Relaxed structures from a DFT study of one Cs atom on free-standing graphene with a Stone-Wales defect

They can include metastable forms and reference structures, such as a clean host or a free molecule. Learned potentials proposed many of the starting structures, and made any amorphous part.

A slab (C72Cs), relaxed in r2SCAN+rVV10:
73
Lattice="14.7285 0 0 -7.3642 12.7552 0 0 0 14" pbc="T T F"
C 6.638 10.127 5.5
C 5.407 10.838 5.5
C 6.697 8.753 5.629
C 4.188 10.202 5.629
C 5.466 8.083 5.761
C 4.223 8.8 5.761
C 7.713 10.975 5.801
C 5.604 12.192 5.801
C 7.954 8.133 5.86
C 3.023 10.98 5.86
C 11.795 0.297 6.021
C 7.991 6.728 6.028
C 9.131 8.935 5.986
C 1.788 10.309 6.028
C -5.684 10.388 6.021
C 7.045 12.252 5.994
C 3.129 12.4 5.986
C 6.765 6.025 6.116
C 5.515 6.716 6.056
C 3.015 8.16 6.056
C 1.792 8.896 6.116
C 9.254 0.367 6.153
C 9.285 1.776 6.244
C 9.262 4.609 6.248
C 9.228 6.032 6.163
C 10.426 6.779 6.207
C -4.353 8.222 6.153
C -3.148 8.954 6.244
C -0.683 10.351 6.248
C 0.566 11.033 6.163
C 0.614 12.444 6.207
C 11.81 1.728 6.259
C 8.041 2.494 6.326
C 10.549 2.456 6.271
C 8.03 3.911 6.295
C 10.507 3.891 6.308
C 6.793 4.626 6.309
C 4.301 6.069 6.331
C 3.061 6.785 6.331
C -1.904 8.236 6.326
C 0.566 8.221 6.309
C -0.672 8.935 6.295
C -3.191 10.389 6.271
C -4.452 11.117 6.259
C -1.927 11.07 6.308
C 6.742 0.402 6.35
C 6.792 1.813 6.411
C 11.713 4.622 6.394
C -3.067 6.065 6.35
C -1.869 6.814 6.411
C -1.898 12.48 6.394
C 4.227 0.447 6.545
C 0.312 0.591 6.482
C 13.046 2.456 6.484
C -1.77 3.909 6.545
C 5.568 3.95 6.504
C 0.593 6.822 6.504
C -4.439 12.551 6.484
C 5.571 2.535 6.559
C 4.346 4.69 6.585
C -0.634 6.118 6.559
C 1.845 6.134 6.585
C 1.753 0.652 6.669
C -0.356 1.869 6.669
C 4.333 1.863 6.69
C -0.596 4.71 6.69
C 3.132 4.043 6.832
C 1.892 4.76 6.832
C 1.946 2.005 6.947
C 3.165 2.639 6.894
C 0.72 2.713 6.947
C 0.659 4.085 6.894
Cs 5.977 10.405 8.5

A slab (C72Cs), relaxed in r2SCAN+rVV10:
73
Lattice="14.7285 0 0 -7.3642 12.7552 0 0 0 14" pbc="T T F"
C 11.658 0.359 5.548
C 4.293 10.272 5.542
C 3.063 10.983 5.544
C 5.524 10.983 5.543
C 3.063 12.403 5.547
C 5.524 12.404 5.547
C 1.84 0.356 5.633
C 4.293 0.355 5.642
C 6.746 0.356 5.627
C 9.199 0.357 5.589
C 14.116 0.357 5.593
C -0.614 1.775 5.614
C 1.84 1.773 5.638
C 4.293 1.772 5.643
C 6.747 1.773 5.631
C 9.201 1.774 5.608
C 11.658 1.776 5.591
C 0.613 2.482 5.633
C 3.066 2.481 5.643
C 5.52 2.481 5.639
C 7.974 2.482 5.625
C 10.429 2.484 5.608
C 12.886 2.484 5.611
C -1.843 3.9 5.628
C 0.612 3.899 5.638
C 3.066 3.898 5.641
C 5.521 3.898 5.638
C 7.975 3.899 5.631
C 10.43 3.9 5.625
C -0.616 4.608 5.635
C 1.839 4.607 5.64
C 4.293 4.606 5.637
C 6.748 4.607 5.634
C 9.202 4.608 5.631
C 11.658 4.608 5.629
C -3.071 6.024 5.634
C -0.616 6.024 5.635
C 1.838 6.023 5.633
C 4.293 6.023 5.627
C 6.749 6.023 5.629
C 9.203 6.024 5.633
C -1.844 6.733 5.635
C 0.611 6.732 5.631
C 3.065 6.731 5.623
C 5.521 6.731 5.622
C 7.976 6.732 5.629
C 10.43 6.733 5.634
C -4.298 8.15 5.634
C -1.844 8.149 5.634
C 0.61 8.148 5.622
C 3.065 8.147 5.603
C 5.522 8.147 5.603
C 7.977 8.149 5.622
C -3.071 8.859 5.635
C -0.617 8.858 5.626
C 1.837 8.856 5.603
C 4.293 8.854 5.584
C 6.75 8.856 5.604
C 9.204 8.858 5.628
C -5.524 10.275 5.627
C -3.071 10.275 5.637
C -0.618 10.275 5.624
C 1.835 10.273 5.586
C 6.752 10.274 5.587
C -4.298 10.985 5.636
C -1.845 10.985 5.634
C 0.608 10.984 5.605
C 7.978 10.984 5.61
C -6.75 12.402 5.613
C -4.297 12.401 5.639
C -1.844 12.401 5.636
C 0.608 12.402 5.607
Cs 4.328 11.671 8.458

A slab (C72Cs), relaxed in r2SCAN+rVV10:
73
Lattice="14.7285 0 0 -7.3642 12.7552 0 0 0 14" pbc="T T F"
Cs 6.732 11.675 5.541
C 6.749 0.355 8.35
C 6.749 1.772 8.347
C 7.976 2.481 8.342
C 5.522 3.897 8.345
C 7.976 3.897 8.338
C 10.431 3.898 8.344
C 4.294 4.606 8.347
C 6.749 4.606 8.339
C 9.203 4.606 8.337
C 11.658 4.607 8.347
C -3.069 6.023 8.341
C -0.615 6.024 8.345
C 1.84 6.023 8.345
C 4.294 6.023 8.345
C 6.749 6.022 8.344
C 9.205 6.023 8.34
C -1.843 6.732 8.341
C 0.612 6.732 8.341
C 3.067 6.731 8.344
C 5.521 6.73 8.35
C 7.977 6.73 8.349
C 10.431 6.731 8.343
C -1.842 8.149 8.342
C 0.612 8.149 8.339
C 3.066 8.148 8.35
C -0.615 8.858 8.341
C 1.838 8.857 8.346
C -0.615 10.275 8.345
C 0.611 10.984 8.346
C 0.611 12.401 8.349
C 1.843 0.357 8.419
C 4.296 0.355 8.374
C 9.202 0.355 8.356
C 11.655 0.356 8.402
C -0.615 1.776 8.413
C 1.841 1.774 8.399
C 4.295 1.772 8.368
C 9.203 1.772 8.35
C 11.657 1.774 8.382
C 0.613 2.483 8.396
C 3.068 2.482 8.374
C 5.522 2.481 8.351
C 10.43 2.482 8.356
C 12.885 2.483 8.386
C -1.843 3.899 8.362
C 0.613 3.899 8.369
C 3.067 3.898 8.359
C -0.615 4.607 8.358
C 1.84 4.607 8.357
C -4.296 8.148 8.356
C 5.52 8.146 8.371
C 7.978 8.146 8.374
C -3.069 8.857 8.354
C 4.292 8.855 8.371
C 6.749 8.854 8.396
C 9.205 8.856 8.379
C -5.521 10.273 8.408
C -3.068 10.274 8.365
C 1.838 10.274 8.352
C 4.291 10.273 8.396
C 6.749 10.271 8.449
C -4.295 10.984 8.391
C -1.842 10.984 8.355
C 3.064 10.983 8.374
C 5.518 10.982 8.449
C -4.294 12.401 8.397
C -1.842 12.401 8.359
C 3.064 12.401 8.377
C 14.113 0.358 8.457
C 7.979 10.982 8.454
C -6.749 12.403 8.459
C 5.518 12.403 8.452

A slab (C72Cs), relaxed in r2SCAN+rVV10:
73
Lattice="14.7285 0 0 -7.3642 12.7552 0 0 0 14" pbc="T T F"
C 1.928 1.943 5.5
C 0.696 2.654 5.501
C 3.147 2.579 5.632
C 0.638 4.028 5.631
C 1.73 0.588 5.801
C -0.378 1.806 5.801
C 3.111 3.98 5.765
C 1.868 4.697 5.765
C 4.312 1.801 5.862
C -0.619 4.647 5.861
C 4.205 0.38 5.987
C 0.29 0.528 5.993
C 13.019 2.392 6.022
C 5.547 2.471 6.03
C -1.796 3.845 5.987
C -0.656 6.053 6.03
C -4.461 12.484 6.022
C 5.543 3.884 6.119
C 4.319 4.621 6.059
C 1.819 6.064 6.059
C 0.57 6.755 6.119
C 6.72 0.336 6.209
C 6.769 1.747 6.165
C 8.018 2.429 6.25
C 10.482 3.827 6.245
C 11.688 4.558 6.154
C -3.092 6.001 6.209
C -1.894 6.749 6.165
C -1.928 8.171 6.25
C -1.95 11.005 6.245
C -1.919 12.414 6.154
C 9.262 1.71 6.31
C 11.786 1.663 6.26
C 10.526 2.392 6.272
C 8.007 3.845 6.297
C 9.238 4.544 6.328
C 6.769 4.56 6.312
C 4.273 5.996 6.334
C 3.033 6.712 6.334
C 0.542 8.155 6.312
C -3.172 8.889 6.31
C -0.696 8.87 6.297
C -3.214 10.324 6.272
C -0.706 10.286 6.328
C -4.476 11.052 6.26
C 9.232 0.3 6.396
C 9.204 5.967 6.413
C 10.401 6.715 6.352
C -4.379 8.159 6.396
C 0.543 10.967 6.412
C 0.592 12.378 6.351
C 11.774 0.229 6.485
C 6.741 5.958 6.506
C 1.767 8.83 6.506
C 9.104 8.872 6.546
C -5.711 10.324 6.485
C 7.023 12.19 6.482
C 3.108 12.334 6.546
C 5.49 6.647 6.587
C 7.968 6.663 6.561
C 2.989 8.091 6.587
C 1.763 10.245 6.56
C 7.931 8.071 6.692
C 3.002 10.917 6.692
C 7.691 10.912 6.67
C 5.582 12.129 6.67
C 5.443 8.021 6.834
C 4.202 8.738 6.833
C 6.675 8.695 6.896
C 4.17 10.142 6.895
C 6.615 10.067 6.949
C 5.388 10.776 6.949
Cs 1.343 2.369 8.5

A slab (C72Cs), relaxed in r2SCAN+rVV10:
73
Lattice="14.7285 0 0 -7.3642 12.7552 0 0 0 14" pbc="T T F"
C -0.696 2.078 5.273
C 0.368 2.713 5.261
C 12.804 2.506 5.764
C 0.613 3.979 5.78
C -1.892 3.949 5.923
C -0.655 4.661 5.932
C 11.696 1.745 6.208
C 1.824 4.6 6.167
C 11.627 4.631 6.218
C -0.647 6.05 6.21
C 10.427 3.886 6.334
C 1.816 6.013 6.294
C 0.59 6.736 6.296
C 10.457 2.456 6.364
C 3.02 3.868 6.428
C -3.104 6.047 6.355
C 4.265 5.98 6.442
C -1.873 6.746 6.352
C 3.043 6.701 6.418
C 0.596 8.147 6.433
C 9.273 0.336 6.543
C 11.807 0.327 6.451
C 9.236 1.753 6.518
C 7.974 3.874 6.53
C 4.261 4.562 6.474
C 6.735 4.572 6.542
C 9.197 4.587 6.458
C 6.731 5.99 6.523
C 9.187 6.009 6.496
C 5.494 6.678 6.498
C 7.957 6.704 6.546
C 10.394 6.75 6.487
C 3.042 8.118 6.474
C 5.488 8.088 6.531
C -1.865 8.154 6.492
C 1.827 8.844 6.487
C 4.268 8.807 6.516
C -0.632 8.853 6.511
C 4.269 10.225 6.536
C 1.841 10.264 6.543
C 3.075 10.965 6.544
C 3.16 12.386 6.526
C 6.763 1.753 6.643
C 7.992 2.457 6.567
C 5.504 3.868 6.566
C 7.95 8.123 6.611
C -4.343 8.176 6.596
C 6.712 8.781 6.604
C -3.097 8.851 6.603
C -0.618 10.269 6.612
C 5.484 10.899 6.588
C 0.622 10.973 6.591
C 5.685 12.302 6.588
C 0.666 12.389 6.605
C 6.798 0.338 6.67
C 3.007 2.478 6.736
C 5.514 2.453 6.657
C 9.144 8.898 6.677
C 6.689 10.175 6.665
C -3.087 10.255 6.734
C -1.839 10.97 6.721
C 4.281 1.76 6.795
C -5.62 10.343 6.808
C 7.788 11.01 6.8
C -1.788 12.388 6.766
C 7.173 12.425 6.786
C 4.362 0.336 6.902
C -4.309 10.95 6.883
C 0.792 0.62 7.07
C 1.886 1.668 7.115
C -4.174 12.33 7.068
C 2.1 0.345 7.304
Cs -0.92 2.772 8.739

A slab (C72Cs), relaxed in r2SCAN+rVV10:
73
Lattice="14.7285 0 0 -7.3642 12.7552 0 0 0 14" pbc="T T F"
C 1.922 1.961 5.506
C 0.69 2.672 5.505
C 3.142 2.598 5.61
C 0.632 4.048 5.608
C 3.108 4.002 5.716
C 1.865 4.72 5.715
C 1.727 0.612 5.832
C -0.381 1.828 5.831
C 4.308 1.823 5.848
C -0.623 4.669 5.847
C 4.202 0.404 5.994
C 0.289 0.555 6.04
C 13.017 2.416 6.044
C 5.545 2.494 6.005
C -1.798 3.868 5.993
C 4.318 4.645 5.999
C -0.659 6.076 6.004
C 1.817 6.09 5.999
C -4.463 12.508 6.045
C 5.541 3.908 6.074
C 0.567 6.78 6.073
C 6.718 0.36 6.208
C 6.766 1.771 6.153
C 8.015 2.453 6.24
C 10.48 3.85 6.25
C 11.686 4.582 6.158
C -3.094 6.025 6.207
C -1.896 6.772 6.153
C -1.931 8.195 6.24
C -1.922 12.438 6.159
C 9.259 1.734 6.314
C 11.784 1.687 6.283
C 10.523 2.415 6.283
C 8.004 3.869 6.277
C 6.766 4.584 6.272
C 9.236 4.568 6.319
C 4.272 6.022 6.266
C 3.032 6.738 6.266
C 0.54 8.179 6.271
C -3.175 8.913 6.314
C -0.698 8.893 6.277
C -3.217 10.348 6.284
C -0.709 10.31 6.319
C -1.953 11.028 6.25
C -4.478 11.076 6.283
C 9.229 0.324 6.401
C 9.201 5.99 6.402
C 10.399 6.739 6.351
C -4.381 8.182 6.401
C 0.54 10.991 6.402
C 0.589 12.402 6.351
C 11.771 0.253 6.509
C 6.738 5.983 6.463
C 5.487 6.672 6.53
C 7.965 6.686 6.538
C 2.987 8.115 6.53
C 1.765 8.854 6.463
C -5.713 10.348 6.509
C 1.761 10.268 6.537
C 7.021 12.216 6.528
C 9.102 8.894 6.555
C 3.105 12.357 6.554
C 7.927 8.093 6.682
C 2.998 10.939 6.681
C 7.688 10.934 6.701
C 5.578 12.153 6.701
C 5.439 8.043 6.792
C 4.199 8.759 6.792
C 6.67 8.716 6.879
C 4.166 10.162 6.879
C 6.61 10.086 6.957
C 5.383 10.795 6.957
Cs 1.385 2.482 8.495

A slab (C72), relaxed in r2SCAN+rVV10:
72
Lattice="14.7285 0 0 -7.3642 12.7552 0 0 0 14" pbc="T T F"
C 1.839 0.355 7.006
C 4.293 0.355 7.011
C 6.748 0.355 7.005
C 9.203 0.355 6.994
C 11.657 0.355 6.989
C 14.112 0.355 6.995
C -0.616 1.772 6.999
C 1.839 1.772 7.008
C 4.293 1.772 7.012
C 6.748 1.772 7.007
C 9.203 1.772 6.998
C 11.658 1.772 6.994
C 0.611 2.481 7.006
C 3.066 2.481 7.012
C 5.521 2.481 7.012
C 7.975 2.481 7.005
C 10.43 2.481 6.998
C 12.885 2.481 6.999
C -1.843 3.898 7.005
C 0.611 3.898 7.009
C 3.066 3.898 7.012
C 5.521 3.898 7.012
C 7.976 3.898 7.008
C 10.43 3.898 7.005
C -0.616 4.607 7.008
C 1.839 4.607 7.011
C 4.293 4.607 7.012
C 6.748 4.607 7.01
C 9.203 4.607 7.008
C 11.657 4.607 7.007
C -3.071 6.024 7.011
C -0.616 6.024 7.01
C 1.839 6.024 7.008
C 4.293 6.024 7.007
C 6.748 6.024 7.008
C 9.203 6.024 7.01
C -1.844 6.733 7.011
C 0.611 6.733 7.007
C 3.066 6.733 7.004
C 5.521 6.733 7.004
C 7.975 6.733 7.008
C 10.43 6.733 7.011
C -4.298 8.15 7.011
C -1.843 8.15 7.011
C 0.611 8.15 7.003
C 3.066 8.15 6.997
C 5.521 8.15 6.997
C 7.976 8.15 7.004
C -3.071 8.859 7.011
C -0.616 8.859 7.006
C 1.838 8.859 6.997
C 4.293 8.859 6.993
C 6.748 8.859 6.998
C 9.203 8.859 7.007
C -5.526 10.276 7.005
C -3.071 10.276 7.01
C -0.616 10.276 7.004
C 1.839 10.276 6.993
C 4.293 10.276 6.988
C 6.748 10.276 6.994
C -4.298 10.984 7.008
C -1.844 10.984 7.008
C 0.611 10.984 6.997
C 3.066 10.984 6.988
C 5.521 10.984 6.988
C 7.975 10.985 6.999
C -6.753 12.402 6.999
C -4.298 12.402 7.009
C -1.843 12.402 7.008
C 0.611 12.402 6.998
C 3.066 12.402 6.988
C 5.521 12.402 6.989
